Relaxed structures: F-43m SiC(110) on R-3m NaHF2(11-20)

6 cells of SiC(110) on 3 of NaHF2(11-20), with [1-10] along [4-40-1]; the film is strained by +1.9% and −2.4% in the plane and −0.3% along its normal. The learned potential PET-MAD placed the film on the substrate, for up to three pairs of terminations. DFT then relaxed up to 6 Å on each side of the interface, with the rest of the substrate held and the rest of the film rigid, and the same atoms of each slab alone.

The strained slab of F-43m SiC(110) alone (72 C and 72 Si atoms), relaxed in r2SCAN+rVV10:
144
Lattice="-7.239 5.3564 0 -7.6637 -5.3564 0 0 0 30.24" pbc="T T F"
C -5.837 -1.785 6.704
C -8.25 0.001 6.704
C -0.798 0 6.704
C -10.663 1.786 6.704
C -3.211 1.786 6.704
C -5.624 3.572 6.703
Si -9.144 -3.754 6.938
Si -11.557 -1.968 6.938
Si -4.106 -1.968 6.939
Si -13.97 -0.183 6.938
Si -6.519 -0.183 6.939
Si -8.932 1.603 6.939
C -8.356 -2.68 8.208
Si -6.501 -2.693 8.165
C -10.769 -0.894 8.208
Si -8.914 -0.908 8.165
C -3.318 -0.894 8.208
Si -1.463 -0.907 8.165
C -13.182 0.892 8.208
Si -11.327 0.878 8.165
C -5.731 0.892 8.208
Si -3.876 0.878 8.165
C -8.144 2.677 8.208
Si -6.289 2.664 8.165
Si -9.028 -3.597 9.769
Si -11.441 -1.811 9.768
C -5.859 -1.818 9.752
Si -3.99 -1.812 9.768
Si -13.854 -0.026 9.768
C -8.273 -0.033 9.752
Si -6.403 -0.026 9.768
C -0.821 -0.033 9.752
C -10.685 1.752 9.752
Si -8.816 1.76 9.769
C -3.234 1.753 9.752
C -5.647 3.538 9.752
C -8.371 -2.701 11.288
Si -6.502 -2.695 11.283
C -10.784 -0.916 11.287
Si -8.915 -0.909 11.283
C -3.333 -0.916 11.287
Si -1.464 -0.909 11.283
C -13.197 0.869 11.287
Si -11.328 0.876 11.283
C -5.746 0.869 11.287
Si -3.876 0.876 11.283
C -8.159 2.655 11.288
Si -6.289 2.661 11.283
Si -9.023 -3.591 12.821
Si -11.436 -1.806 12.821
C -5.854 -1.812 12.821
Si -3.985 -1.806 12.821
Si -13.849 -0.02 12.821
C -8.267 -0.027 12.821
Si -6.398 -0.02 12.821
C -0.816 -0.027 12.821
C -10.68 1.759 12.821
Si -8.811 1.766 12.821
C -3.229 1.759 12.821
C -5.642 3.544 12.821
C -8.373 -2.705 14.354
Si -6.504 -2.698 14.354
C -10.787 -0.92 14.354
Si -8.917 -0.913 14.354
C -3.335 -0.919 14.354
Si -1.466 -0.913 14.354
C -13.2 0.866 14.354
Si -11.33 0.873 14.354
C -5.748 0.866 14.354
Si -3.878 0.873 14.354
C -8.161 2.651 14.354
Si -6.292 2.658 14.354
Si -9.023 -3.591 15.887
Si -11.436 -1.806 15.887
C -5.854 -1.812 15.887
Si -3.985 -1.806 15.887
Si -13.849 -0.02 15.887
C -8.267 -0.027 15.887
Si -6.398 -0.02 15.887
C -0.816 -0.027 15.887
C -10.68 1.759 15.887
Si -8.811 1.766 15.887
C -3.229 1.759 15.887
C -5.642 3.544 15.887
C -8.373 -2.705 17.42
Si -6.504 -2.698 17.42
C -10.787 -0.92 17.42
Si -8.917 -0.913 17.42
C -3.335 -0.919 17.42
Si -1.466 -0.913 17.42
C -13.2 0.866 17.42
Si -11.33 0.873 17.42
C -5.748 0.866 17.42
Si -3.878 0.873 17.42
C -8.161 2.651 17.42
Si -6.292 2.658 17.42
C -5.853 -1.808 18.947
C -8.265 -0.023 18.947
C -0.814 -0.023 18.947
C -10.679 1.763 18.947
C -3.227 1.763 18.947
C -5.64 3.548 18.947
Si -9.022 -3.588 18.952
Si -11.435 -1.803 18.952
Si -3.983 -1.803 18.952
Si -13.848 -0.017 18.952
Si -6.396 -0.017 18.952
Si -8.809 1.768 18.952
C -8.377 -2.707 20.486
Si -6.506 -2.7 20.459
C -10.79 -0.922 20.486
Si -8.919 -0.914 20.459
C -3.338 -0.922 20.486
Si -1.468 -0.914 20.459
C -13.203 0.864 20.486
Si -11.332 0.871 20.459
C -5.751 0.864 20.486
Si -3.881 0.872 20.459
C -8.164 2.649 20.486
Si -6.294 2.657 20.459
C -5.84 -1.79 22.023
C -8.253 -0.005 22.023
C -0.802 -0.004 22.023
C -10.666 1.781 22.023
C -3.215 1.781 22.023
C -5.628 3.566 22.023
Si -9.024 -3.589 22.066
Si -11.437 -1.804 22.066
Si -3.986 -1.804 22.066
Si -13.85 -0.018 22.066
Si -6.399 -0.018 22.066
Si -8.812 1.767 22.066
Si -6.638 -2.879 23.278
Si -9.052 -1.093 23.278
Si -1.6 -1.093 23.278
Si -11.464 0.692 23.278
Si -4.013 0.692 23.278
Si -6.426 2.478 23.278
C -8.355 -2.678 23.527
C -10.768 -0.892 23.527
C -3.316 -0.892 23.527
C -13.181 0.893 23.527
C -5.729 0.893 23.527
C -8.142 2.679 23.527
